Relaxed structures from a DFT study of interstitial H in amorphous Ga-Zn oxide (Ga:Zn = 5:1)

They can include metastable forms and reference structures, such as a clean host or a free molecule. Learned potentials proposed many of the starting structures, and made any amorphous part.

A periodic cell (Ga60HO102Zn12, charge +1), relaxed in r2SCAN:
175
Lattice="12.78 0 0 0 12.78 0 0 0 12.78" pbc="T T T"
O 12.129 0.081 0.024
Zn 9.5 3.743 0.007
Ga 9.952 8.754 0.252
O 6.771 5.177 0.433
O 11.964 5.645 0.39
Ga 0.929 6.174 0.35
O 1.683 4.495 0.499
Ga 7.186 9.242 0.64
O 10.779 10.426 0.63
O 5.016 2.208 0.748
O 8.369 7.767 0.72
O 8.288 2.381 0.822
O 11.013 2.704 0.899
O 0.668 9.471 0.917
Ga 0.15 3.302 1
O 2.292 12.524 0.953
Zn 4.895 4.253 1.301
Ga 7.901 6.182 1.422
Ga 8.072 12.325 1.367
Ga 0.589 0.096 1.476
Zn 4.067 0.521 1.506
Ga 6.635 2.188 1.623
O 9.509 5.208 1.642
Ga 4.566 7.505 1.561
O 10.92 8.241 1.814
O 7.82 10.566 1.842
O 6.14 8.341 2.039
O 0.843 1.879 2.148
O 1.294 6.762 2.061
O 9.56 0.213 2.214
Ga 9.761 2.067 2.222
Zn 11.036 6.399 2.203
O 3.358 8.799 2.198
O 6.761 0.489 2.285
O 4.363 5.87 2.254
Ga 1.522 8.606 2.262
Ga 11.716 9.949 2.256
H 9.323 4.583 2.409
O 12.402 11.838 2.645
O 12.644 4.315 2.675
O 6.08 3.476 2.803
O 4.536 11.955 2.938
O 3.808 1.81 3.231
Ga 1.38 5.339 3.244
O 7.329 6.195 3.173
O 8.89 3.401 3.338
O 0.295 9.177 3.484
Ga 8.566 10.401 3.52
O 10.369 10.602 3.528
O 11.063 1.666 3.615
Ga 2.058 1.941 3.621
Ga 10.876 12.466 3.572
Ga 6.747 7.919 3.808
O 2.761 4.31 3.866
Ga 5.977 12.69 3.94
Ga 12.234 2.99 3.978
Ga 7.044 4.561 3.956
Ga 3.857 9.035 4.002
O 8.45 8.661 4.088
Zn 4.174 5.751 4.214
O 10.745 6.553 4.226
Ga 3.301 12.005 4.293
Ga 4.864 2.739 4.442
O 7.489 11.634 4.447
O 1.777 0.256 4.47
O 5.557 9.341 4.531
O 3.227 7.412 4.597
O 2.68 10.295 4.625
O 6.371 1.612 4.794
O 0.995 2.733 4.916
O 5.445 4.464 5.004
O 0.838 5.635 4.995
Ga 9.429 3.58 5.085
Ga 9.883 7.966 5.065
Ga 0.934 9.787 5.085
O 11.214 3.92 5.289
Ga 11.851 5.655 5.367
O 10.42 12.449 5.429
O 8.124 4.803 5.508
O 6.282 7.204 5.501
O 4.593 12.582 5.48
Ga 2.101 4.157 5.735
O 11.236 8.875 5.944
O 0.118 11.191 5.86
O 3.663 2.616 6.008
Ga 0.841 0.063 6.129
O 9.048 2.15 6.141
O 1.162 8.323 6.23
Ga 7.598 11.403 6.262
Ga 7.249 1.641 6.443
Ga 2.703 7.226 6.434
Ga 5.641 8.835 6.412
Zn 10.963 10.803 6.408
O 3.284 5.467 6.495
Ga 7.463 6.222 6.527
Ga 10.454 1.025 6.617
O 8.954 7.365 6.612
O 8.972 10.262 6.582
Ga 3.903 0.932 6.79
O 12.332 1.314 6.823
Zn 4.966 4.398 7.014
O 6.107 10.568 6.969
O 11.835 6.237 7.119
Ga 12.378 8.014 7.122
O 3.969 8.456 7.098
O 7.28 0.049 7.333
O 2.263 0.109 7.29
O 6.275 2.799 7.389
O 1.299 4.029 7.434
Ga 8.499 8.865 7.666
O 6.309 5.686 7.87
Ga 0.058 2.712 7.97
O 6.767 8.322 7.962
O 11.72 11.352 8.292
O 4.549 0.316 8.427
O 9.922 0.92 8.38
O 11.237 3.566 8.473
Ga 5.77 11.655 8.462
Ga 11.201 5.388 8.628
O 2.051 7.471 8.648
O 1.842 10.323 8.639
Ga 3.256 9.034 8.735
O 12.14 8.563 8.832
Ga 2.587 3.735 8.854
O 4.412 3.765 8.901
Ga 2.88 11.979 8.901
Ga 5.926 7.088 9.024
O 1.431 2.287 9.132
O 9.665 6.317 9.115
Ga 6.197 3.021 9.187
Ga 0.105 10.235 9.153
O 4.269 10.66 9.2
Zn 9.637 2.631 9.307
O 9.13 9.379 9.281
O 8.005 3.745 9.442
Ga 11.022 12.639 9.364
O 4.543 8.014 9.846
Zn 10.478 8.139 9.762
Ga 1.276 6.524 9.966
O 6.954 11.422 9.981
Ga 8.398 5.389 10.12
O 12.258 5.904 10.086
O 12.172 0.94 10.27
O 2.137 4.913 10.251
O 6.797 6.322 10.511
Ga 8.61 10.65 10.519
O 2.063 12.547 10.463
O 6.326 1.959 10.661
Ga 1.28 1.436 10.762
O 10.167 11.71 10.752
O 12.76 10.296 11.04
O 9.773 2.151 11.238
O 2.878 2.295 11.395
O 9.565 5.161 11.545
Ga 4.498 8.922 11.469
Zn 7.953 1.559 11.63
Zn 4.684 1.706 11.633
Ga 11.136 6.114 11.615
O 10.822 7.907 11.621
O 1.297 7.324 11.715
O 2.883 9.773 11.664
Ga 6.145 11.688 11.665
Ga 2.727 4.047 11.8
Ga 11.435 1.63 11.924
Ga 5.683 5.884 11.937
O 0.26 2.574 12.037
Ga 1.162 9.204 11.988
Ga 11.494 11.312 12.034
O 4.416 4.607 12.142
O 8.517 9.736 12.076
Zn 2.867 11.747 12.05
O 4.651 12.556 12.144
O 5.823 9.932 12.279
O 7.647 12.541 12.382
O 4.736 7.401 12.51

A periodic cell (Ga60HO102Zn12, charge +1), relaxed in HSE06:
175
Lattice="12.78 0 0 0 12.78 0 0 0 12.78" pbc="T T T"
O 12.131 0.066 0.017
Zn 9.521 3.738 0.008
Ga 9.943 8.762 0.249
O 6.761 5.193 0.432
O 11.94 5.69 0.398
Ga 0.909 6.171 0.358
O 1.655 4.491 0.473
Ga 7.184 9.256 0.648
O 10.797 10.418 0.614
O 8.356 7.778 0.722
O 5.04 2.214 0.764
O 8.295 2.378 0.814
O 11.032 2.694 0.885
O 0.673 9.448 0.914
Ga 0.173 3.261 1.003
O 2.299 12.514 0.95
Zn 4.914 4.258 1.301
Ga 7.893 6.19 1.419
Ga 8.077 12.335 1.371
Ga 0.596 0.078 1.463
Zn 4.064 0.536 1.513
Ga 6.657 2.197 1.642
O 9.488 5.209 1.645
Ga 4.574 7.511 1.562
O 10.898 8.258 1.817
O 7.825 10.578 1.845
O 6.133 8.366 2.048
O 0.866 1.852 2.137
O 1.293 6.748 2.065
O 9.57 0.215 2.209
Ga 9.788 2.061 2.211
Zn 10.998 6.418 2.202
O 3.351 8.78 2.209
Ga 11.714 9.95 2.25
O 6.778 0.498 2.299
O 4.382 5.88 2.254
Ga 1.516 8.591 2.262
H 9.306 4.568 2.398
O 12.406 11.829 2.633
O 12.652 4.282 2.663
O 6.103 3.485 2.815
O 4.537 11.98 2.947
O 3.796 1.834 3.238
Ga 1.349 5.327 3.245
O 7.316 6.219 3.166
O 8.931 3.385 3.305
O 0.301 9.181 3.48
Ga 8.57 10.412 3.519
O 10.368 10.613 3.517
O 11.093 1.652 3.595
Ga 2.048 1.926 3.629
Ga 10.887 12.465 3.564
Ga 6.747 7.941 3.81
O 2.741 4.33 3.875
Ga 5.983 12.694 3.943
Ga 12.224 2.995 3.987
Ga 6.992 4.61 3.966
Ga 3.851 9.033 4.003
O 8.446 8.678 4.098
Zn 4.14 5.754 4.202
O 10.731 6.561 4.233
Ga 3.306 12.003 4.301
O 1.786 0.253 4.489
Ga 4.854 2.731 4.465
O 5.543 9.338 4.542
O 7.483 11.628 4.453
O 3.224 7.42 4.611
O 2.679 10.296 4.617
O 6.359 1.609 4.803
O 0.992 2.74 4.905
O 5.412 4.467 5.004
O 0.802 5.62 4.989
Ga 9.404 3.572 5.057
Ga 9.872 7.97 5.071
Ga 0.939 9.782 5.082
O 11.186 3.921 5.274
Ga 11.822 5.651 5.371
O 10.444 12.455 5.423
O 8.107 4.805 5.483
O 6.29 7.213 5.495
O 4.592 12.577 5.485
Ga 2.081 4.172 5.732
O 11.227 8.872 5.942
O 0.132 11.181 5.865
O 3.666 2.602 6.019
Ga 0.843 0.052 6.142
O 9.046 2.144 6.122
O 1.156 8.319 6.232
Ga 7.592 11.4 6.264
Ga 7.249 1.639 6.444
Ga 2.703 7.234 6.44
Ga 5.633 8.833 6.415
Zn 10.967 10.804 6.407
O 3.257 5.473 6.506
Ga 7.459 6.226 6.522
Ga 10.459 1.03 6.607
O 8.944 7.367 6.614
O 8.966 10.266 6.589
Ga 3.9 0.918 6.793
O 12.339 1.315 6.821
Zn 4.955 4.4 7.019
O 6.115 10.559 6.983
O 11.825 6.238 7.118
Ga 12.369 8.013 7.113
O 3.966 8.456 7.107
O 7.283 0.048 7.325
O 2.263 0.103 7.3
O 6.291 2.804 7.391
O 1.303 4.01 7.432
Ga 8.487 8.87 7.663
O 6.305 5.694 7.86
Ga 0.062 2.705 7.973
O 6.763 8.314 7.955
O 11.727 11.35 8.295
O 4.55 0.296 8.42
O 9.939 0.926 8.368
O 11.254 3.573 8.48
Ga 5.767 11.642 8.471
Ga 11.213 5.391 8.636
O 2.052 7.483 8.673
Ga 3.257 9.032 8.743
O 1.845 10.323 8.65
O 12.129 8.572 8.814
Ga 2.588 3.731 8.851
O 4.411 3.755 8.894
Ga 2.884 11.973 8.905
Ga 5.932 7.086 9.024
O 1.429 2.293 9.139
O 9.674 6.306 9.121
Ga 0.109 10.23 9.15
Ga 6.206 3.026 9.183
O 4.267 10.654 9.204
Zn 9.653 2.634 9.309
O 9.109 9.369 9.283
O 8.014 3.748 9.436
Ga 11.024 12.637 9.356
O 4.557 8.017 9.85
Zn 10.472 8.139 9.751
Ga 1.282 6.524 9.98
O 6.955 11.421 9.987
Ga 8.404 5.384 10.121
O 12.26 5.915 10.093
O 2.141 4.913 10.243
O 12.179 0.922 10.267
O 6.793 6.303 10.504
Ga 8.61 10.643 10.519
O 2.081 12.552 10.466
O 6.333 1.979 10.661
O 10.174 11.694 10.736
Ga 1.296 1.434 10.761
O 12.771 10.283 11.036
O 9.788 2.141 11.235
O 2.891 2.307 11.387
O 9.572 5.153 11.54
Ga 4.506 8.924 11.47
Zn 7.957 1.563 11.637
Zn 4.698 1.716 11.647
Ga 11.126 6.126 11.614
O 10.79 7.909 11.613
O 1.296 7.317 11.725
O 2.89 9.765 11.672
Ga 6.155 11.69 11.672
Ga 2.725 4.053 11.794
Ga 11.448 1.615 11.913
Ga 5.677 5.89 11.934
O 0.277 2.539 12.04
Ga 1.171 9.198 11.989
Ga 11.501 11.303 12.018
O 8.513 9.748 12.083
Zn 2.889 11.746 12.05
O 4.667 12.563 12.142
O 4.402 4.629 12.152
O 5.828 9.937 12.276
O 7.649 12.544 12.39
O 4.751 7.412 12.514

A periodic cell (Ga60HO102Zn12, net moment 1 μB), relaxed in r2SCAN:
175
Lattice="12.78 0 0 0 12.78 0 0 0 12.78" pbc="T T T"
O 12.115 0.109 0.012
Zn 9.476 3.896 0.158
O 12.134 5.404 0.225
Ga 1.01 6.171 0.313
Ga 9.979 8.722 0.26
O 6.814 5.228 0.422
O 1.812 4.513 0.516
Ga 7.204 9.276 0.633
O 10.789 10.415 0.614
O 4.99 2.218 0.708
O 8.256 2.419 0.783
O 8.383 7.832 0.795
O 10.989 2.718 0.882
Ga 0.083 3.466 0.921
O 0.698 9.535 0.899
O 2.274 12.596 0.929
Zn 4.9 4.307 1.261
Ga 8.066 12.372 1.347
Ga 8.006 6.171 1.432
Ga 0.567 0.179 1.461
Zn 4.052 0.564 1.496
O 9.59 5.298 1.514
Ga 4.584 7.549 1.544
Ga 6.608 2.216 1.586
O 11.013 8.231 1.794
O 7.821 10.614 1.821
O 1.305 6.797 2.022
O 6.128 8.413 2.04
O 9.545 0.271 2.194
O 0.791 1.955 2.15
Ga 9.704 2.147 2.223
O 4.346 5.913 2.216
Ga 1.524 8.636 2.237
O 3.361 8.836 2.179
Ga 11.729 9.979 2.245
O 6.738 0.518 2.257
Zn 10.887 6.415 2.298
O 12.394 11.89 2.625
O 12.656 4.389 2.654
O 6.026 3.504 2.753
O 4.528 11.98 2.916
O 7.302 6.213 3.144
O 3.8 1.829 3.216
Ga 1.405 5.381 3.221
O 8.729 3.31 3.397
O 0.314 9.221 3.47
Ga 8.566 10.429 3.493
O 10.368 10.639 3.497
Ga 10.86 12.517 3.538
O 11.023 1.724 3.608
Ga 2.049 1.974 3.586
Ga 6.761 7.931 3.787
Ga 12.254 3.015 3.896
O 2.789 4.354 3.851
Ga 7.134 4.524 3.867
Ga 5.974 12.716 3.919
Ga 3.876 9.068 3.977
O 8.461 8.693 4.08
Zn 4.232 5.774 4.182
O 10.745 6.618 4.279
Ga 3.298 12.036 4.274
O 1.775 0.286 4.449
Ga 4.873 2.786 4.4
O 7.496 11.666 4.427
O 5.571 9.369 4.519
O 3.261 7.434 4.569
O 2.694 10.32 4.617
O 6.36 1.633 4.771
O 1 2.779 4.882
O 5.503 4.487 4.97
O 0.861 5.678 4.976
Ga 9.446 3.594 5.055
Ga 9.882 8.026 5.1
Ga 0.949 9.814 5.078
O 11.23 3.948 5.226
Ga 11.871 5.674 5.351
O 10.44 12.475 5.408
O 8.163 4.853 5.458
O 6.311 7.247 5.501
O 4.592 12.603 5.46
Ga 2.123 4.187 5.707
O 0.141 11.215 5.863
O 3.677 2.65 5.98
O 11.253 8.924 5.96
Ga 0.853 0.094 6.111
O 9.063 2.173 6.138
O 1.178 8.343 6.213
Ga 7.61 11.429 6.241
Ga 7.262 1.67 6.407
Ga 2.727 7.249 6.399
Ga 5.661 8.866 6.398
Zn 10.979 10.845 6.415
O 3.31 5.494 6.475
Ga 7.49 6.228 6.494
Ga 10.47 1.051 6.598
O 8.955 7.406 6.625
O 8.979 10.29 6.586
Ga 3.919 0.967 6.764
O 12.35 1.343 6.798
O 6.108 10.608 6.939
Zn 4.997 4.428 6.974
O 11.85 6.263 7.1
Ga 12.398 8.038 7.121
O 3.982 8.485 7.077
O 2.28 0.14 7.269
O 7.289 0.08 7.306
O 6.287 2.822 7.362
O 1.324 4.055 7.409
H 8.973 4.37 7.713
Ga 8.513 8.893 7.686
O 6.325 5.728 7.848
Ga 0.083 2.739 7.944
O 6.769 8.394 7.982
O 11.734 11.394 8.289
O 4.565 0.351 8.405
O 9.94 0.94 8.357
Ga 5.785 11.685 8.439
O 11.278 3.583 8.476
Ga 11.181 5.41 8.59
O 2.066 7.499 8.629
O 1.852 10.353 8.627
Ga 3.268 9.06 8.714
Ga 2.599 3.76 8.839
O 12.159 8.595 8.828
O 4.422 3.786 8.867
Ga 2.891 12.012 8.884
Ga 5.949 7.123 9.008
O 1.448 2.309 9.107
O 9.674 6.377 9.109
Ga 0.114 10.271 9.143
Ga 6.179 3.017 9.163
O 4.279 10.693 9.172
Zn 9.665 2.657 9.302
O 9.185 9.399 9.284
O 7.983 3.757 9.431
Ga 11.029 12.679 9.369
O 4.555 8.042 9.829
Zn 10.518 8.145 9.802
Ga 1.284 6.545 9.937
O 12.274 5.939 10.017
O 6.971 11.433 9.956
Ga 8.419 5.408 10.092
O 2.161 4.942 10.239
O 12.194 0.965 10.268
O 2.07 12.579 10.445
O 6.837 6.367 10.493
Ga 8.628 10.664 10.514
O 6.33 1.953 10.629
Ga 1.275 1.471 10.747
O 10.182 11.722 10.743
O 12.761 10.312 11.031
O 9.777 2.076 11.172
O 2.894 2.324 11.344
O 9.655 5.025 11.409
Ga 4.512 8.952 11.451
Zn 7.968 1.604 11.619
Zn 4.687 1.705 11.599
Ga 11.182 6.022 11.587
O 2.896 9.804 11.648
Ga 6.156 11.71 11.637
O 1.313 7.353 11.69
O 10.839 7.816 11.655
Ga 2.783 4.07 11.781
Ga 11.42 1.672 11.928
Ga 5.734 5.929 11.93
O 0.262 2.605 12.025
Ga 1.175 9.229 11.973
Ga 11.496 11.333 12.033
Zn 2.857 11.782 12.043
O 4.484 4.626 12.084
O 8.541 9.722 12.051
O 4.651 12.561 12.105
O 5.843 9.955 12.256
O 7.651 12.562 12.359
O 4.75 7.431 12.491

A periodic cell (Ga60HO102Zn12, net moment 1 μB), relaxed in HSE06:
175
Lattice="12.78 0 0 0 12.78 0 0 0 12.78" pbc="T T T"
O 12.106 0.101 0.013
Zn 9.486 3.914 0.184
O 12.134 5.39 0.205
Ga 0.998 6.163 0.317
Ga 9.978 8.726 0.256
O 6.806 5.248 0.423
O 1.803 4.511 0.5
Ga 7.205 9.287 0.638
O 10.806 10.407 0.598
O 5.001 2.215 0.715
O 8.254 2.425 0.786
O 8.379 7.846 0.8
O 10.986 2.717 0.88
Ga 0.085 3.457 0.914
O 0.706 9.523 0.897
O 2.271 12.598 0.925
Zn 4.911 4.312 1.26
Ga 7.989 6.189 1.432
Ga 8.065 12.377 1.352
Ga 0.565 0.177 1.452
Zn 4.038 0.58 1.505
O 9.573 5.325 1.524
Ga 4.59 7.553 1.542
Ga 6.612 2.216 1.597
O 11.009 8.246 1.792
O 7.822 10.622 1.825
O 1.297 6.788 2.022
O 6.128 8.419 2.046
O 0.792 1.942 2.148
O 9.542 0.275 2.195
Ga 9.703 2.145 2.221
O 4.353 5.921 2.21
Ga 1.519 8.625 2.235
O 3.355 8.819 2.186
Ga 11.729 9.986 2.24
O 6.748 0.523 2.268
Zn 10.842 6.451 2.33
O 12.662 4.372 2.642
O 12.391 11.892 2.617
O 6.031 3.504 2.755
O 4.526 12 2.924
O 7.293 6.22 3.145
O 3.786 1.848 3.221
Ga 1.387 5.374 3.22
O 8.728 3.31 3.391
O 0.321 9.231 3.465
Ga 8.567 10.432 3.493
O 10.364 10.649 3.482
Ga 10.861 12.52 3.53
O 11.025 1.725 3.597
Ga 2.036 1.96 3.59
Ga 6.764 7.94 3.792
Ga 12.248 3.018 3.891
O 2.777 4.372 3.857
Ga 7.125 4.531 3.865
Ga 5.976 12.716 3.922
Ga 3.874 9.065 3.975
O 8.461 8.703 4.089
Zn 4.222 5.767 4.168
O 10.733 6.631 4.301
Ga 3.301 12.033 4.282
Ga 4.868 2.779 4.412
O 7.491 11.658 4.431
O 1.782 0.284 4.465
O 5.562 9.362 4.524
O 3.27 7.436 4.575
O 2.696 10.319 4.608
O 6.352 1.627 4.778
O 0.995 2.788 4.868
Ga 9.433 3.589 5.048
O 5.496 4.482 4.964
O 0.838 5.67 4.968
Ga 9.871 8.034 5.122
Ga 0.957 9.809 5.075
O 11.213 3.954 5.206
Ga 11.857 5.671 5.355
O 10.462 12.477 5.403
O 8.157 4.854 5.451
O 6.319 7.258 5.501
O 4.591 12.599 5.462
Ga 2.112 4.198 5.701
O 0.158 11.205 5.871
O 3.683 2.638 5.984
O 11.25 8.924 5.966
Ga 0.857 0.084 6.122
O 9.066 2.166 6.127
O 1.177 8.336 6.211
Ga 7.607 11.424 6.243
Ga 7.264 1.666 6.407
Ga 2.735 7.254 6.392
Ga 5.654 8.864 6.4
Zn 10.987 10.846 6.419
O 3.293 5.497 6.48
Ga 7.484 6.228 6.49
Ga 10.477 1.052 6.59
O 8.943 7.409 6.636
O 8.974 10.289 6.594
Ga 3.917 0.957 6.764
O 12.358 1.344 6.794
O 6.116 10.6 6.949
Zn 4.991 4.423 6.972
O 11.848 6.266 7.099
Ga 12.398 8.038 7.117
O 3.979 8.485 7.081
O 2.281 0.139 7.278
O 7.295 0.077 7.297
O 6.303 2.824 7.363
O 1.332 4.037 7.402
H 8.974 4.395 7.684
Ga 8.499 8.898 7.69
O 6.318 5.735 7.84
Ga 0.086 2.737 7.938
O 6.762 8.39 7.98
O 9.96 0.941 8.347
O 11.742 11.394 8.294
O 4.568 0.332 8.395
Ga 5.781 11.671 8.445
O 11.287 3.588 8.468
Ga 11.197 5.41 8.593
O 1.855 10.354 8.637
O 2.064 7.514 8.654
Ga 3.267 9.057 8.718
Ga 2.6 3.756 8.837
O 12.151 8.604 8.816
O 4.421 3.772 8.856
Ga 2.895 12.007 8.886
Ga 5.954 7.121 9.009
O 1.437 2.321 9.115
O 9.685 6.357 9.117
Ga 0.119 10.267 9.144
Ga 6.191 3.024 9.158
O 4.277 10.686 9.172
Zn 9.677 2.652 9.304
O 9.169 9.384 9.29
O 7.996 3.759 9.416
Ga 11.033 12.678 9.367
O 4.566 8.044 9.832
Zn 10.517 8.138 9.796
O 12.28 5.944 10.018
Ga 1.292 6.546 9.951
O 6.974 11.429 9.959
Ga 8.425 5.397 10.095
O 2.169 4.944 10.232
O 12.201 0.946 10.276
O 2.084 12.586 10.444
O 6.835 6.347 10.486
Ga 8.63 10.656 10.513
O 6.335 1.976 10.631
Ga 1.281 1.471 10.745
O 10.189 11.706 10.729
O 12.771 10.305 11.03
O 9.786 2.052 11.164
O 2.898 2.333 11.333
O 9.654 5.018 11.414
Ga 4.518 8.954 11.451
Zn 7.972 1.608 11.626
Zn 4.694 1.708 11.604
Ga 11.178 6.018 11.581
Ga 6.165 11.709 11.64
O 1.309 7.348 11.701
O 10.818 7.804 11.653
O 2.902 9.798 11.656
Ga 2.785 4.074 11.775
Ga 11.422 1.662 11.926
Ga 5.73 5.934 11.926
O 0.265 2.582 12.033
Ga 1.184 9.225 11.975
Ga 11.503 11.33 12.02
Zn 2.871 11.784 12.042
O 4.478 4.639 12.088
O 8.542 9.731 12.058
O 4.662 12.561 12.089
O 5.85 9.956 12.252
O 7.647 12.566 12.368
O 4.764 7.439 12.492

A periodic cell (Ga60HO102Zn12, charge -1), relaxed in r2SCAN:
175
Lattice="12.78 0 0 0 12.78 0 0 0 12.78" pbc="T T T"
O 12.102 0.104 0.051
O 12.109 5.349 0.114
Zn 9.504 3.898 0.183
Ga 9.989 8.691 0.247
Ga 0.949 6.174 0.259
O 6.768 5.231 0.439
O 1.789 4.531 0.503
Ga 7.207 9.268 0.637
O 10.786 10.397 0.612
O 4.989 2.219 0.713
O 8.262 2.425 0.818
O 8.382 7.819 0.799
O 10.984 2.711 0.903
Ga 0.061 3.486 0.89
O 0.691 9.514 0.878
O 2.272 12.584 0.943
Zn 4.885 4.299 1.27
Ga 7.981 6.161 1.433
Ga 8.067 12.377 1.361
Ga 0.569 0.184 1.484
Zn 4.061 0.548 1.495
Ga 6.605 2.212 1.591
O 9.562 5.285 1.562
Ga 4.578 7.545 1.558
O 11.004 8.226 1.805
O 7.82 10.613 1.823
O 1.282 6.791 1.973
O 6.126 8.409 2.046
O 9.53 0.277 2.228
O 0.805 1.961 2.152
O 4.322 5.908 2.223
Ga 1.515 8.622 2.22
O 3.351 8.829 2.189
Ga 11.72 9.976 2.247
O 6.726 0.512 2.261
Ga 9.697 2.163 2.28
Zn 10.821 6.433 2.346
O 12.654 4.393 2.619
O 12.395 11.879 2.637
O 6.035 3.499 2.759
O 4.534 11.964 2.917
O 7.276 6.209 3.148
O 3.822 1.808 3.221
Ga 1.415 5.367 3.167
O 8.765 3.325 3.487
O 0.313 9.22 3.458
Ga 8.565 10.423 3.494
O 10.367 10.637 3.505
O 11.055 1.7 3.605
Ga 2.07 1.996 3.581
Ga 10.863 12.516 3.555
O 2.782 4.319 3.816
Ga 6.761 7.926 3.802
Ga 12.264 3.016 3.866
Ga 7.147 4.51 3.874
Ga 5.974 12.709 3.929
Ga 3.868 9.065 3.988
O 8.466 8.689 4.085
Zn 4.216 5.756 4.192
O 10.735 6.635 4.312
Ga 3.298 12.041 4.269
O 1.785 0.3 4.445
Ga 4.885 2.771 4.411
O 7.496 11.656 4.431
O 5.566 9.363 4.524
O 3.271 7.429 4.58
O 2.69 10.329 4.61
O 6.374 1.623 4.782
O 1.001 2.776 4.875
O 0.886 5.683 4.927
O 5.49 4.476 4.969
Ga 9.89 8.054 5.133
Ga 0.94 9.831 5.064
Ga 9.47 3.691 5.179
O 11.275 3.969 5.178
Ga 11.904 5.699 5.357
O 10.423 12.481 5.425
O 8.101 4.867 5.473
O 6.336 7.265 5.531
O 4.601 12.589 5.458
Ga 2.102 4.19 5.692
O 0.137 11.238 5.845
O 3.684 2.629 5.979
O 11.275 8.944 5.977
Ga 0.858 0.114 6.108
O 9.082 2.199 6.171
O 1.198 8.375 6.2
Ga 7.624 11.431 6.247
Ga 7.286 1.681 6.417
O 3.31 5.482 6.448
Ga 2.718 7.243 6.414
Ga 5.669 8.865 6.412
Zn 10.982 10.857 6.434
Ga 7.512 6.241 6.531
Ga 10.48 1.062 6.618
O 8.98 10.28 6.595
O 8.964 7.432 6.651
Ga 3.93 0.954 6.766
O 12.36 1.348 6.813
O 6.118 10.608 6.942
Zn 5.002 4.42 6.975
O 11.976 6.284 7.093
Ga 12.437 8.054 7.138
O 3.992 8.471 7.089
H 9.814 4.812 7.197
O 2.295 0.112 7.259
O 7.296 0.082 7.305
O 6.275 2.805 7.371
O 1.341 4.026 7.404
Ga 8.518 8.898 7.729
O 6.322 5.732 7.858
Ga 0.087 2.738 7.997
O 6.768 8.407 8.023
Ga 10.878 5.334 8.307
O 11.744 11.419 8.289
O 4.57 0.333 8.408
O 9.926 0.93 8.37
Ga 5.79 11.67 8.45
O 2.049 7.457 8.58
O 1.857 10.341 8.639
O 11.357 3.518 8.669
Ga 3.253 9.034 8.717
Ga 2.607 3.75 8.831
O 12.177 8.628 8.836
O 4.432 3.799 8.88
Ga 2.903 11.999 8.885
Ga 5.933 7.122 9.019
O 1.495 2.265 9.099
Ga 6.208 3.032 9.175
O 9.578 6.459 9.182
Ga 0.115 10.298 9.151
O 4.286 10.673 9.178
Zn 9.682 2.675 9.322
O 9.233 9.441 9.291
O 7.985 3.752 9.44
Ga 11.019 12.684 9.383
Ga 1.148 6.499 9.837
O 4.526 8.029 9.839
Zn 10.54 8.121 9.798
O 12.143 5.951 9.851
O 6.973 11.432 9.97
Ga 8.377 5.408 10.106
O 2.102 4.93 10.215
O 12.215 0.911 10.304
O 6.783 6.355 10.511
Ga 8.637 10.666 10.529
O 2.093 12.567 10.45
O 6.323 1.947 10.64
Ga 1.284 1.457 10.748
O 10.181 11.73 10.765
O 12.765 10.333 11.036
O 9.778 2.044 11.189
O 2.884 2.323 11.368
O 9.591 5.027 11.443
Ga 11.161 5.977 11.453
Ga 4.498 8.949 11.457
Zn 7.966 1.614 11.629
Zn 4.678 1.71 11.604
O 1.251 7.335 11.616
O 10.865 7.791 11.662
O 2.88 9.791 11.657
Ga 6.154 11.709 11.65
Ga 2.744 4.081 11.762
Ga 11.42 1.655 11.94
Ga 5.689 5.924 11.939
Ga 1.153 9.197 11.947
O 0.261 2.583 12.027
Ga 11.5 11.336 12.046
O 4.447 4.62 12.089
O 8.538 9.708 12.056
Zn 2.848 11.765 12.058
O 4.646 12.557 12.124
O 5.839 9.948 12.259
O 7.646 12.565 12.373
O 4.722 7.433 12.504
